Relaxed point defects in B3AsP2 (Cmc21)

Each is one defect in a periodic cell, named by the atoms that it adds and removes. Nearby atoms may have rearranged, and its site needn't be the most stable one. Unless it was free, the lattice is the bulk crystal's, which may come from another functional.

One interstitial P atom (As12B36P25, charge -3), loosely relaxed in r2SCAN:
73
Lattice="-9.7415 0 0 -4.8708 8.4368 0 0 0 -10.7722" pbc="T T T"
B -8.079 6.477 -10.768
B -6.581 3.671 -10.749
B -3.171 3.686 -10.746
B -11.401 6.477 -10.75
B -7.8 0.727 -10.625
B -2.127 0.654 -10.551
As -4.855 0.941 -8.787
As -9.733 3.718 -8.828
P -6.505 3.717 -8.753
P -3.235 3.714 -8.76
P -11.363 6.524 -8.774
P -8.091 6.537 -8.795
As -4.853 6.578 -8.78
P -8.008 0.888 -8.715
P -1.716 0.876 -8.749
B -9.724 1.729 -8.234
B -4.865 4.608 -8.151
B -9.725 7.398 -8.172
B -11.416 4.689 -8.08
B -8.039 4.708 -8.08
B -6.52 1.897 -8.003
B -3.199 1.896 -8.019
B -12.885 7.51 -8.027
B -6.546 7.496 -8.043
As -9.732 1.851 -6.129
P -6.482 1.883 -6.052
P -3.238 1.877 -6.055
P -11.374 4.692 -6.096
P -8.082 4.693 -6.1
As -4.862 4.669 -6.075
P -12.956 7.493 -6.056
As -9.735 7.478 -6.092
P -6.494 7.487 -6.066
B -9.729 3.849 -5.533
B -8.038 0.899 -5.361
B -1.703 0.88 -5.391
B -4.865 1.005 -5.436
B -6.556 3.708 -5.351
B -11.422 6.506 -5.361
B -8.048 6.515 -5.36
B -4.859 6.64 -5.428
B -3.17 3.701 -5.346
As -9.719 3.823 -3.49
P -8.097 0.944 -3.365
As -4.862 0.945 -3.374
P -1.626 0.936 -3.421
P -6.501 3.74 -3.366
P -3.225 3.733 -3.351
P -11.373 6.561 -3.373
P -8.088 6.559 -3.373
As -4.857 6.584 -3.341
B -9.718 1.877 -2.952
B -9.736 7.411 -2.758
B -6.552 1.903 -2.657
B -4.861 4.593 -2.74
B -11.42 4.734 -2.669
B -8.029 4.73 -2.678
B -6.546 7.552 -2.653
B -3.156 1.904 -2.647
B -12.884 7.556 -2.64
As -10.309 2.321 -1.099
P -6.533 1.852 -0.681
P -3.261 1.856 -0.662
As -4.865 4.637 -0.669
P -11.373 4.725 -0.677
P -8.091 4.671 -0.691
P -12.871 7.434 -0.676
As -9.745 7.47 -0.679
P -6.576 7.453 -0.663
P -9.643 0.579 -0.143
B -4.907 1.032 -0.087
B -9.739 3.935 -0.093
B -4.872 6.661 -0.07

One interstitial P atom (As12B36P25, charge +2, atomic moments summing to 0.5 μB), loosely relaxed in r2SCAN:
73
Lattice="-9.7415 0 0 -4.8708 8.4368 0 0 0 -10.7722" pbc="T T T"
B -1.719 0.816 -10.687
B -7.972 0.871 -10.723
B -6.567 3.718 -10.744
B -3.268 3.801 -10.726
B -8.056 6.544 -10.741
B -11.441 6.603 -10.736
P -11.334 2.767 -10.549
P -8.093 0.932 -8.753
As -4.881 0.963 -8.769
P -6.51 3.759 -8.758
P -11.382 6.58 -8.757
P -8.103 6.566 -8.754
As -4.871 6.595 -8.769
P -1.645 0.887 -8.697
As -9.704 3.804 -8.723
P -3.28 3.776 -8.719
B -9.731 1.797 -8.165
B -9.74 7.433 -8.158
B -6.557 1.929 -8.062
B -3.195 1.919 -8.061
B -4.899 4.641 -8.135
B -11.434 4.749 -8.063
B -12.92 7.549 -8.057
B -8.018 4.754 -8.039
B -6.553 7.515 -8.023
As -9.739 1.872 -6.09
P -6.506 1.903 -6.082
P -3.238 1.896 -6.074
P -11.381 4.717 -6.074
P -8.094 4.713 -6.063
As -4.882 4.691 -6.074
P -12.973 7.519 -6.079
As -9.74 7.494 -6.092
P -6.506 7.515 -6.053
B -4.876 1.027 -5.486
B -9.743 3.845 -5.48
B -4.867 6.659 -5.465
B -8.048 0.914 -5.393
B -1.694 0.914 -5.383
B -6.565 3.721 -5.371
B -3.189 3.732 -5.381
B -11.433 6.544 -5.383
B -8.058 6.541 -5.367
P -8.089 0.933 -3.416
P -1.643 0.937 -3.397
As -4.886 0.96 -3.424
As -9.739 3.791 -3.41
P -6.514 3.753 -3.393
P -3.246 3.763 -3.396
P -11.381 6.583 -3.402
P -8.107 6.565 -3.39
As -4.866 6.598 -3.406
B -9.733 1.806 -2.848
B -4.883 4.632 -2.792
B -9.74 7.435 -2.787
B -6.557 1.924 -2.689
B -3.193 1.925 -2.73
B -11.433 4.75 -2.718
B -8.045 4.742 -2.691
B -6.556 7.543 -2.692
B -12.918 7.555 -2.687
As -9.558 1.794 -0.82
P -3.358 1.867 -0.787
P -11.397 4.853 -0.758
P -6.5 1.901 -0.703
P -8.062 4.724 -0.712
As -4.937 4.732 -0.737
P -12.966 7.527 -0.702
As -9.732 7.492 -0.721
P -6.496 7.486 -0.717
B -4.915 1.007 -0.055
B -9.709 3.923 -0.061
B -4.862 6.674 -0.065

One interstitial P atom (As12B36P25, charge -2, atomic moments summing to 0.4 μB), loosely relaxed in r2SCAN:
73
Lattice="-9.7415 0 0 -4.8708 8.4368 0 0 0 -10.7722" pbc="T T T"
B -8.087 6.481 -10.764
B -6.582 3.671 -10.746
B -3.172 3.687 -10.745
B -11.403 6.482 -10.737
B -7.829 0.737 -10.61
B -1.923 0.72 -10.601
As -4.866 0.937 -8.777
As -9.736 3.722 -8.817
P -6.507 3.713 -8.754
P -3.237 3.712 -8.76
P -11.369 6.523 -8.765
P -8.102 6.526 -8.782
As -4.856 6.566 -8.775
P -8.028 0.883 -8.703
P -1.686 0.883 -8.722
B -9.727 1.742 -8.202
B -9.733 7.395 -8.159
B -4.868 4.597 -8.148
B -11.423 4.69 -8.075
B -8.042 4.703 -8.076
B -6.525 1.892 -8.001
B -3.195 1.894 -8.024
B -12.896 7.504 -8.02
B -6.551 7.49 -8.043
As -9.738 1.853 -6.112
P -3.24 1.875 -6.054
P -11.379 4.694 -6.097
P -8.085 4.695 -6.098
As -4.865 4.664 -6.071
As -9.74 7.476 -6.086
P -6.498 7.485 -6.065
P -6.487 1.88 -6.042
P -12.963 7.491 -6.048
B -9.732 3.857 -5.542
B -8.043 0.896 -5.355
B -1.705 0.876 -5.39
B -4.868 1.004 -5.433
B -11.426 6.508 -5.36
B -8.052 6.516 -5.36
B -4.863 6.634 -5.425
B -6.56 3.706 -5.348
B -3.173 3.703 -5.346
As -9.721 3.838 -3.506
P -8.102 0.941 -3.359
As -4.867 0.946 -3.369
P -1.63 0.933 -3.419
P -6.503 3.737 -3.362
P -3.226 3.732 -3.352
P -11.377 6.56 -3.376
P -8.091 6.558 -3.374
As -4.855 6.58 -3.341
B -9.729 1.892 -2.979
B -9.738 7.41 -2.76
B -6.556 1.9 -2.651
B -4.864 4.591 -2.743
B -11.419 4.735 -2.67
B -8.032 4.731 -2.68
B -6.547 7.545 -2.655
B -3.163 1.9 -2.648
B -12.891 7.551 -2.639
As -10.31 2.377 -1.139
P -6.524 1.848 -0.67
P -3.248 1.852 -0.661
As -4.867 4.626 -0.672
P -11.376 4.735 -0.673
P -8.093 4.676 -0.69
P -12.88 7.42 -0.67
P -6.57 7.433 -0.669
As -9.748 7.466 -0.683
P -9.627 0.579 -0.294
B -4.895 1.022 -0.077
B -9.739 3.947 -0.082
B -4.868 6.632 -0.061

One interstitial As atom (As13B36P24, charge +1), loosely relaxed in r2SCAN:
73
Lattice="-9.7415 0 0 -4.8708 8.4368 0 0 0 -10.7722" pbc="T T T"
B -6.521 3.715 -10.769
B -3.155 3.724 -10.763
B -11.435 6.518 -10.767
B -8.079 6.456 -10.77
B -2.235 0.599 -10.681
As -10.111 0.749 -9.698
P -2.376 0.614 -8.835
As -4.901 0.947 -8.797
As -9.696 3.807 -8.81
P -6.461 3.752 -8.776
P -3.221 3.756 -8.782
P -11.378 6.534 -8.779
P -8.128 6.453 -8.776
As -4.852 6.592 -8.792
P -7.865 0.979 -8.739
B -9.472 1.914 -8.203
B -4.837 4.631 -8.164
B -9.743 7.385 -8.17
B -11.403 4.704 -8.07
B -8.02 4.686 -8.06
B -12.874 7.555 -8.065
B -6.442 1.957 -8.017
B -3.277 1.991 -7.998
B -6.628 7.42 -8.029
As -9.739 1.828 -6.155
P -6.478 1.89 -6.06
P -3.241 1.885 -6.053
P -11.361 4.683 -6.087
P -8.087 4.67 -6.085
As -4.857 4.671 -6.1
P -12.954 7.5 -6.083
As -9.741 7.469 -6.099
P -6.519 7.477 -6.069
B -4.862 1 -5.463
B -9.73 3.797 -5.502
B -4.86 6.637 -5.483
B -8.046 0.898 -5.397
B -1.691 0.881 -5.407
B -6.542 3.71 -5.372
B -3.175 3.719 -5.375
B -11.424 6.507 -5.379
B -8.066 6.5 -5.379
P -8.084 0.915 -3.407
As -4.854 0.931 -3.411
P -1.634 0.911 -3.395
As -9.727 3.749 -3.427
P -6.488 3.737 -3.397
P -3.222 3.737 -3.398
P -11.371 6.54 -3.394
P -8.117 6.527 -3.405
As -4.856 6.569 -3.411
B -9.729 1.769 -2.813
B -4.852 4.601 -2.789
B -9.738 7.404 -2.782
B -6.529 1.905 -2.708
B -3.169 1.909 -2.709
B -11.411 4.707 -2.695
B -8.034 4.706 -2.699
B -12.904 7.532 -2.694
B -6.568 7.502 -2.718
As -9.513 2.026 -0.772
P -6.422 1.907 -0.734
P -3.269 1.922 -0.741
P -11.356 4.704 -0.709
P -8.066 4.682 -0.716
As -4.839 4.686 -0.723
P -6.573 7.402 -0.749
P -12.949 7.525 -0.706
As -9.745 7.467 -0.712
B -4.859 1.023 -0.11
B -9.704 3.904 -0.09
B -4.868 6.659 -0.092
B -7.881 0.938 -0.001

One interstitial As atom (As13B36P24, charge +3), loosely relaxed in r2SCAN:
73
Lattice="-9.7415 0 0 -4.8708 8.4368 0 0 0 -10.7722" pbc="T T T"
B -6.505 3.727 -10.762
B -1.742 0.847 -10.711
B -3.175 3.679 -10.735
B -11.424 6.498 -10.735
B -8.061 6.551 -10.719
P -8.129 2.768 -10.208
As -4.847 0.923 -8.763
P -3.238 3.708 -8.753
As -4.879 6.542 -8.771
As -8.099 0.833 -8.673
P -1.668 0.9 -8.739
As -9.8 3.776 -8.683
P -6.457 3.754 -8.694
P -11.378 6.512 -8.749
P -8.112 6.545 -8.744
B -9.818 1.784 -8.117
B -4.831 4.604 -8.134
B -9.751 7.395 -8.14
B -6.471 1.913 -8.018
B -3.184 1.889 -8.046
B -11.482 4.721 -8.027
B -8.044 4.726 -8.037
B -12.923 7.375 -8.001
B -6.555 7.506 -8.044
As -9.756 1.836 -6.059
P -3.23 1.859 -6.065
P -11.386 4.677 -6.051
P -8.097 4.679 -6.051
As -4.864 4.654 -6.069
As -9.747 7.462 -6.075
P -6.506 7.484 -6.065
P -6.49 1.869 -6.044
P -12.969 7.459 -6.039
B -4.862 0.991 -5.463
B -9.74 3.81 -5.471
B -4.875 6.618 -5.457
B -8.052 0.877 -5.389
B -1.703 0.868 -5.372
B -6.557 3.696 -5.367
B -3.185 3.685 -5.363
B -11.425 6.497 -5.352
B -8.058 6.512 -5.367
P -8.102 0.89 -3.403
As -4.853 0.918 -3.401
P -1.658 0.894 -3.394
P -6.5 3.725 -3.39
P -3.232 3.706 -3.382
As -9.743 3.751 -3.409
P -11.373 6.525 -3.378
P -8.107 6.542 -3.384
As -4.872 6.552 -3.399
B -9.745 1.771 -2.852
B -4.863 4.586 -2.79
B -9.743 7.394 -2.767
B -6.551 1.886 -2.732
B -3.178 1.887 -2.67
B -11.428 4.694 -2.682
B -8.044 4.705 -2.715
B -12.918 7.5 -2.693
B -6.554 7.506 -2.677
As -9.866 1.766 -0.811
P -6.407 1.813 -0.778
P -3.232 1.857 -0.688
P -11.41 4.688 -0.704
As -4.812 4.669 -0.738
P -8.092 4.792 -0.75
P -12.964 7.431 -0.721
As -9.747 7.461 -0.702
P -6.503 7.482 -0.694
B -8.04 0.839 -0.05
B -9.748 3.828 -0.066
B -4.872 6.622 -0.063
B -4.835 0.972 -0.049

One interstitial As atom (As13B36P24, charge -1), loosely relaxed in r2SCAN:
73
Lattice="-9.7415 0 0 -4.8708 8.4368 0 0 0 -10.7722" pbc="T T T"
B -1.68 0.877 -10.766
B -11.426 6.499 -10.764
B -6.559 3.681 -10.745
B -3.185 3.7 -10.727
B -8.046 6.508 -10.74
P -8.004 0.837 -8.95
As -4.815 0.918 -8.81
P -1.604 0.896 -8.777
As -9.738 3.73 -8.837
P -11.366 6.517 -8.78
P -8.098 6.521 -8.756
As -4.857 6.552 -8.78
P -6.506 3.701 -8.75
P -3.231 3.714 -8.729
B -9.615 1.678 -8.437
B -9.731 7.392 -8.165
B -6.509 1.857 -8.081
B -4.877 4.584 -8.147
B -8.061 4.683 -8.054
B -12.89 7.506 -8.098
B -6.546 7.514 -8.056
B -3.142 1.884 -8.03
B -11.418 4.701 -8.041
As -8.757 1.993 -6.665
P -6.39 1.822 -6.061
P -3.337 1.865 -6.051
P -8.154 4.647 -6.064
As -4.932 4.703 -6.081
P -12.969 7.523 -6.104
As -9.747 7.46 -6.09
P -6.518 7.543 -6.066
As -10.733 2.429 -6.003
P -11.467 4.834 -6.04
B -4.884 6.685 -5.479
B -7.89 0.804 -5.368
B -4.858 0.965 -5.443
B -6.583 3.679 -5.369
B -3.262 3.754 -5.354
B -8.053 6.508 -5.375
B -11.491 6.591 -5.373
B -9.872 4.127 -5.289
B -1.885 0.85 -5.241
P -8.118 0.931 -3.425
As -4.872 0.935 -3.397
P -6.521 3.734 -3.387
P -3.261 3.738 -3.373
P -8.112 6.544 -3.384
P -11.406 6.562 -3.398
As -4.881 6.581 -3.408
P -1.682 0.908 -3.334
As -9.762 3.817 -3.329
B -9.761 1.801 -2.821
B -4.889 4.606 -2.769
B -9.754 7.404 -2.777
B -6.557 1.902 -2.706
B -3.197 1.915 -2.651
B -11.466 4.731 -2.656
B -12.934 7.535 -2.704
B -6.569 7.518 -2.65
B -8.042 4.729 -2.65
As -9.713 1.834 -0.741
P -6.467 1.868 -0.737
P -3.218 1.873 -0.678
P -11.386 4.682 -0.685
P -8.083 4.684 -0.679
As -4.875 4.659 -0.694
P -12.958 7.466 -0.738
As -9.734 7.456 -0.711
P -6.501 7.486 -0.678
B -7.979 0.848 -0.107
B -4.847 0.99 -0.101
B -9.736 3.822 -0.119
B -4.86 6.63 -0.077

One interstitial As atom (As13B36P24, charge -3), loosely relaxed in r2SCAN:
73
Lattice="-9.7415 0 0 -4.8708 8.4368 0 0 0 -10.7722" pbc="T T T"
B -1.68 0.887 -10.765
B -6.554 3.709 -10.751
B -3.152 3.734 -10.745
B -11.431 6.505 -10.742
B -8.024 6.514 -10.746
As -10.297 3.238 -9.295
P -8.098 0.943 -8.805
P -1.635 0.873 -8.771
As -4.866 0.968 -8.763
P -6.517 3.75 -8.765
P -3.228 3.772 -8.757
P -8.011 6.594 -8.767
As -4.865 6.589 -8.773
P -11.467 6.629 -8.742
B -9.72 1.654 -8.236
B -4.877 4.578 -8.185
B -9.732 7.363 -8.177
B -6.562 1.932 -8.076
B -3.153 1.931 -8.072
B -12.943 7.619 -8.087
B -6.539 7.557 -8.076
B -7.728 4.897 -7.939
As -9.739 4.774 -7.835
B -11.945 5.045 -7.833
As -9.721 1.932 -6.191
P -6.49 1.907 -6.083
P -3.228 1.904 -6.082
As -4.859 4.678 -6.109
As -9.733 7.443 -6.109
P -6.487 7.548 -6.097
P -12.973 7.563 -6.108
P -11.582 4.793 -6.012
P -7.913 4.76 -6.023
B -9.76 3.979 -5.823
B -4.86 1.002 -5.491
B -4.855 6.668 -5.497
B -8.058 0.945 -5.405
B -1.669 0.944 -5.411
B -6.494 3.724 -5.319
B -3.254 3.721 -5.314
B -11.468 6.585 -5.339
B -8.005 6.558 -5.343
As -9.727 3.76 -3.499
P -8.089 0.934 -3.424
P -1.629 0.939 -3.426
As -4.852 0.953 -3.404
P -6.484 3.745 -3.366
P -3.247 3.74 -3.366
P -11.37 6.578 -3.382
P -8.092 6.561 -3.376
As -4.857 6.583 -3.418
B -9.726 1.776 -2.856
B -4.864 4.618 -2.751
B -9.729 7.424 -2.751
B -6.541 1.914 -2.677
B -3.161 1.92 -2.667
B -11.422 4.733 -2.724
B -8.03 4.724 -2.693
B -6.544 7.547 -2.692
B -12.908 7.551 -2.683
As -9.712 1.792 -0.828
P -11.356 4.7 -0.757
P -6.483 1.885 -0.693
P -3.214 1.891 -0.67
P -8.072 4.681 -0.711
As -4.859 4.684 -0.691
P -12.953 7.498 -0.696
As -9.726 7.477 -0.666
P -6.492 7.503 -0.704
B -9.702 3.767 -0.313
B -4.852 1.024 -0.065
B -4.86 6.654 -0.08
B -8.029 0.894 -0.011

One interstitial As atom (As13B36P24, charge +2, atomic moments summing to 0.5 μB), loosely relaxed in r2SCAN:
73
Lattice="-9.7415 0 0 -4.8708 8.4368 0 0 0 -10.7722" pbc="T T T"
B -1.762 0.845 -10.709
B -6.465 3.748 -10.735
B -3.168 3.68 -10.726
B -11.427 6.504 -10.728
B -8.066 6.555 -10.722
P -8.152 2.754 -10.5
As -4.853 0.923 -8.757
As -4.875 6.541 -8.759
As -8.098 0.843 -8.689
P -1.663 0.903 -8.737
P -6.458 3.747 -8.711
P -3.234 3.713 -8.741
As -9.794 3.776 -8.702
P -11.382 6.512 -8.736
P -8.109 6.534 -8.743
B -9.81 1.792 -8.126
B -4.842 4.598 -8.123
B -9.747 7.394 -8.141
B -6.483 1.916 -8.023
B -3.184 1.886 -8.046
B -11.465 4.715 -8.017
B -8.046 4.71 -8.046
B -12.923 7.397 -7.995
B -6.558 7.507 -8.046
As -9.754 1.836 -6.067
P -3.237 1.858 -6.064
P -8.101 4.672 -6.059
As -4.861 4.653 -6.061
As -9.743 7.46 -6.077
P -6.507 7.484 -6.065
P -6.492 1.871 -6.049
P -11.385 4.677 -6.044
P -12.973 7.46 -6.036
B -4.867 0.988 -5.459
B -9.742 3.806 -5.46
B -4.877 6.616 -5.45
B -8.052 0.876 -5.379
B -1.702 0.871 -5.375
B -6.557 3.696 -5.36
B -3.182 3.683 -5.356
B -8.056 6.505 -5.369
B -11.426 6.5 -5.349
P -8.097 0.892 -3.39
As -4.857 0.917 -3.401
P -1.66 0.893 -3.401
P -6.497 3.725 -3.378
P -3.231 3.708 -3.377
As -9.747 3.752 -3.395
P -11.372 6.527 -3.376
P -8.104 6.536 -3.388
As -4.873 6.549 -3.395
B -9.752 1.766 -2.847
B -4.858 4.587 -2.776
B -9.738 7.393 -2.766
B -6.545 1.885 -2.716
B -3.18 1.884 -2.671
B -11.434 4.701 -2.675
B -8.045 4.707 -2.704
B -12.919 7.497 -2.689
B -6.556 7.508 -2.677
As -9.913 1.751 -0.824
P -6.381 1.818 -0.768
P -3.239 1.86 -0.686
P -11.416 4.698 -0.697
As -4.799 4.674 -0.722
P -8.081 4.801 -0.746
P -12.961 7.438 -0.716
As -9.743 7.459 -0.7
P -6.504 7.479 -0.691
B -4.868 6.628 -0.055
B -8.013 0.8 -0.012
B -4.821 0.957 -0.048
B -9.784 3.871 -0.036

One interstitial As atom (As13B36P24, charge -2, atomic moments summing to 0.5 μB), loosely relaxed in r2SCAN:
73
Lattice="-9.7415 0 0 -4.8708 8.4368 0 0 0 -10.7722" pbc="T T T"
B -1.682 0.886 -10.768
B -6.555 3.713 -10.754
B -3.157 3.735 -10.752
B -11.429 6.518 -10.754
B -8.031 6.519 -10.754
As -10.312 3.198 -9.295
P -8.094 0.936 -8.807
P -1.643 0.862 -8.771
As -4.866 0.978 -8.773
P -6.512 3.749 -8.771
P -3.233 3.769 -8.766
P -11.45 6.642 -8.76
P -8.029 6.599 -8.774
As -4.865 6.587 -8.778
B -9.722 1.623 -8.225
B -4.88 4.587 -8.18
B -9.733 7.41 -8.178
B -6.564 1.931 -8.074
B -3.155 1.929 -8.068
B -12.934 7.615 -8.086
B -6.545 7.55 -8.071
B -7.741 4.903 -7.946
B -11.85 5.016 -7.877
As -9.717 4.691 -7.784
As -9.72 1.904 -6.181
P -6.489 1.905 -6.082
P -3.229 1.904 -6.08
As -4.865 4.683 -6.1
As -9.734 7.455 -6.106
P -12.97 7.566 -6.1
P -6.492 7.55 -6.091
P -11.575 4.78 -5.998
P -7.898 4.763 -6.009
B -9.749 3.943 -5.811
B -4.861 1.005 -5.485
B -4.857 6.672 -5.491
B -8.055 0.942 -5.401
B -1.672 0.943 -5.406
B -6.484 3.721 -5.316
B -3.258 3.721 -5.316
B -11.468 6.583 -5.345
B -8.006 6.563 -5.339
As -9.733 3.772 -3.492
P -8.092 0.938 -3.422
P -1.631 0.943 -3.423
As -4.856 0.96 -3.404
P -6.486 3.748 -3.362
P -3.249 3.746 -3.364
P -11.375 6.583 -3.383
P -8.092 6.566 -3.374
As -4.86 6.587 -3.416
B -9.729 1.787 -2.861
B -4.866 4.624 -2.752
B -9.731 7.43 -2.759
B -6.544 1.916 -2.678
B -3.164 1.923 -2.671
B -11.427 4.741 -2.722
B -8.034 4.729 -2.694
B -6.544 7.549 -2.692
B -12.913 7.555 -2.687
As -9.714 1.798 -0.829
P -11.362 4.708 -0.754
P -6.486 1.888 -0.695
P -3.213 1.893 -0.677
P -8.076 4.687 -0.71
As -4.863 4.686 -0.693
P -12.957 7.504 -0.702
As -9.729 7.486 -0.681
P -6.493 7.505 -0.708
B -9.71 3.78 -0.299
B -4.853 1.029 -0.073
B -4.86 6.655 -0.081
B -8.03 0.896 -0.013

One interstitial B atom (As12B37P24, charge +3), loosely relaxed in r2SCAN:
73
Lattice="-9.7415 0 0 -4.8708 8.4368 0 0 0 -10.7722" pbc="T T T"
B -8.075 0.953 -10.762
B -6.545 3.714 -10.759
B -8.055 6.539 -10.762
B -3.114 3.626 -10.714
B -11.382 3.972 -9.822
P -8.092 0.902 -8.78
P -1.647 0.914 -8.789
As -4.882 0.958 -8.802
P -6.522 3.738 -8.777
P -11.36 6.607 -8.806
P -8.104 6.574 -8.785
As -4.865 6.597 -8.792
As -9.653 3.644 -8.74
P -3.338 3.69 -8.707
B -9.733 7.43 -8.159
B -9.742 1.701 -8.145
B -6.564 1.911 -8.067
B -3.184 1.884 -8.052
B -11.45 4.734 -8.147
B -4.918 4.655 -8.145
B -8.014 4.78 -8.054
B -12.92 7.525 -8.061
B -6.555 7.534 -8.064
As -9.748 1.832 -6.085
P -6.513 1.883 -6.085
P -3.236 1.861 -6.076
P -11.381 4.679 -6.107
P -8.1 4.704 -6.075
As -4.88 4.672 -6.081
P -12.972 7.504 -6.085
As -9.741 7.481 -6.097
P -6.503 7.499 -6.081
B -4.876 1.01 -5.481
B -9.734 3.811 -5.506
B -4.859 6.633 -5.471
B -8.05 0.898 -5.379
B -1.694 0.882 -5.377
B -6.557 3.703 -5.376
B -3.184 3.698 -5.401
B -11.426 6.513 -5.406
B -8.053 6.526 -5.377
P -8.101 0.926 -3.403
P -1.64 0.913 -3.401
As -4.875 0.952 -3.422
P -6.513 3.736 -3.385
P -3.24 3.723 -3.41
As -9.73 3.752 -3.428
P -8.104 6.548 -3.397
P -11.38 6.558 -3.405
As -4.863 6.576 -3.405
B -9.754 1.788 -2.8
B -4.865 4.603 -2.777
B -11.429 4.704 -2.753
B -9.74 7.422 -2.8
B -6.562 1.905 -2.693
B -3.187 1.899 -2.705
B -8.06 4.722 -2.689
B -12.925 7.547 -2.699
B -6.556 7.521 -2.692
P -11.375 4.887 -0.754
P -3.225 1.833 -0.73
As -9.785 1.866 -0.744
P -6.521 1.899 -0.713
P -8.102 4.72 -0.699
As -4.859 4.683 -0.711
As -9.722 7.523 -0.746
P -6.497 7.479 -0.715
P -12.996 7.58 -0.722
B -4.876 1.037 -0.095
B -9.756 3.832 -0.093
B -4.836 6.637 -0.081
B -1.686 0.861 -0.001
B -11.441 6.664 -0.01

P in place of one B atom (As12B35P25, charge +2), loosely relaxed in r2SCAN:
72
Lattice="-9.7415 0 0 -4.8708 8.4368 0 0 0 -10.7722" pbc="T T T"
P -8.046 0.903 -10.762
B -1.713 0.878 -10.753
B -6.563 3.748 -10.751
B -3.175 3.713 -10.765
B -11.417 6.5 -10.756
B -8.067 6.534 -10.766
P -1.648 0.922 -8.769
As -4.861 0.952 -8.787
P -3.23 3.737 -8.78
As -9.734 3.77 -8.788
P -6.507 3.753 -8.767
P -11.378 6.547 -8.77
P -8.111 6.553 -8.781
As -4.875 6.57 -8.782
P -8.11 0.93 -8.588
B -9.768 1.809 -8.154
B -4.862 4.603 -8.17
B -9.743 7.42 -8.174
B -6.527 1.927 -8.052
B -3.176 1.918 -8.071
B -11.426 4.715 -8.074
B -8.046 4.732 -8.075
B -6.56 7.528 -8.076
B -12.921 7.506 -8.048
As -9.749 1.864 -6.08
P -6.491 1.892 -6.065
P -3.226 1.884 -6.087
P -11.373 4.695 -6.09
P -8.097 4.7 -6.09
As -4.868 4.671 -6.103
P -12.97 7.495 -6.063
As -9.743 7.482 -6.104
P -6.507 7.506 -6.091
B -4.86 1.014 -5.486
B -9.735 3.836 -5.49
B -4.875 6.637 -5.487
B -8.05 0.903 -5.382
B -1.696 0.892 -5.391
B -6.559 3.72 -5.389
B -3.181 3.715 -5.389
B -11.427 6.516 -5.387
B -8.057 6.529 -5.389
P -8.1 0.924 -3.389
As -4.851 0.947 -3.424
P -1.647 0.919 -3.409
P -3.229 3.737 -3.403
As -9.732 3.776 -3.426
P -6.506 3.755 -3.41
P -11.371 6.543 -3.407
P -8.107 6.552 -3.402
As -4.879 6.57 -3.426
B -9.747 1.797 -2.831
B -4.865 4.606 -2.8
B -9.743 7.42 -2.797
B -6.536 1.919 -2.729
B -3.171 1.913 -2.694
B -11.421 4.716 -2.697
B -8.043 4.727 -2.697
B -12.92 7.519 -2.727
B -6.556 7.53 -2.699
As -9.88 1.935 -0.781
P -6.358 1.99 -0.764
P -12.989 7.333 -0.763
P -3.221 1.883 -0.705
P -11.37 4.692 -0.707
P -8.098 4.708 -0.714
As -4.859 4.666 -0.729
As -9.75 7.485 -0.731
P -6.518 7.503 -0.714
B -4.839 1.012 -0.083
B -9.732 3.857 -0.082
B -4.904 6.627 -0.076

P in place of one B atom (As12B35P25, charge +1, atomic moments summing to 0.4 μB), loosely relaxed in r2SCAN:
72
Lattice="-9.7415 0 0 -4.8708 8.4368 0 0 0 -10.7722" pbc="T T T"
P -8.024 0.863 -10.762
B -1.723 0.89 -10.761
B -6.566 3.732 -10.756
B -3.175 3.711 -10.766
B -11.42 6.495 -10.76
P -1.641 0.925 -8.778
As -4.863 0.954 -8.796
P -6.507 3.746 -8.769
P -3.231 3.736 -8.781
As -9.734 3.767 -8.798
P -11.38 6.544 -8.779
P -8.108 6.553 -8.789
As -4.869 6.57 -8.788
P -8.091 0.915 -8.617
B -9.754 1.804 -8.165
B -4.863 4.602 -8.17
B -9.743 7.419 -8.181
B -3.171 1.914 -8.074
B -11.422 4.714 -8.076
B -8.046 4.731 -8.078
B -6.557 7.529 -8.082
B -6.527 1.922 -8.047
B -12.915 7.504 -8.046
As -9.747 1.865 -6.087
P -6.493 1.891 -6.062
P -3.225 1.883 -6.09
P -11.374 4.694 -6.092
P -8.095 4.7 -6.092
As -4.867 4.67 -6.1
P -12.968 7.495 -6.06
As -9.743 7.482 -6.109
P -6.505 7.507 -6.095
B -4.86 1.013 -5.483
B -9.735 3.839 -5.491
B -4.873 6.637 -5.481
B -8.051 0.902 -5.37
B -1.697 0.891 -5.392
B -6.56 3.718 -5.382
B -3.18 3.714 -5.384
B -11.426 6.515 -5.384
B -8.055 6.53 -5.389
P -8.107 0.925 -3.368
As -4.856 0.949 -3.42
P -1.649 0.926 -3.412
P -3.228 3.737 -3.396
As -9.736 3.777 -3.428
P -6.507 3.751 -3.4
P -11.371 6.543 -3.404
P -8.105 6.553 -3.4
As -4.875 6.571 -3.417
B -9.766 1.813 -2.825
B -4.866 4.604 -2.791
B -9.741 7.419 -2.794
B -6.538 1.916 -2.715
B -3.171 1.912 -2.69
B -11.418 4.717 -2.691
B -8.046 4.728 -2.694
B -12.912 7.515 -2.713
B -6.555 7.536 -2.697
As -9.973 2.011 -0.809
P -3.22 1.879 -0.705
P -6.37 1.962 -0.747
P -11.367 4.693 -0.705
P -8.103 4.704 -0.71
As -4.862 4.664 -0.719
P -12.958 7.33 -0.748
As -9.747 7.482 -0.725
P -6.506 7.517 -0.711
B -4.843 1.016 -0.089
B -9.748 3.876 -0.09
B -4.889 6.629 -0.084
B -8.056 6.534 -0.004
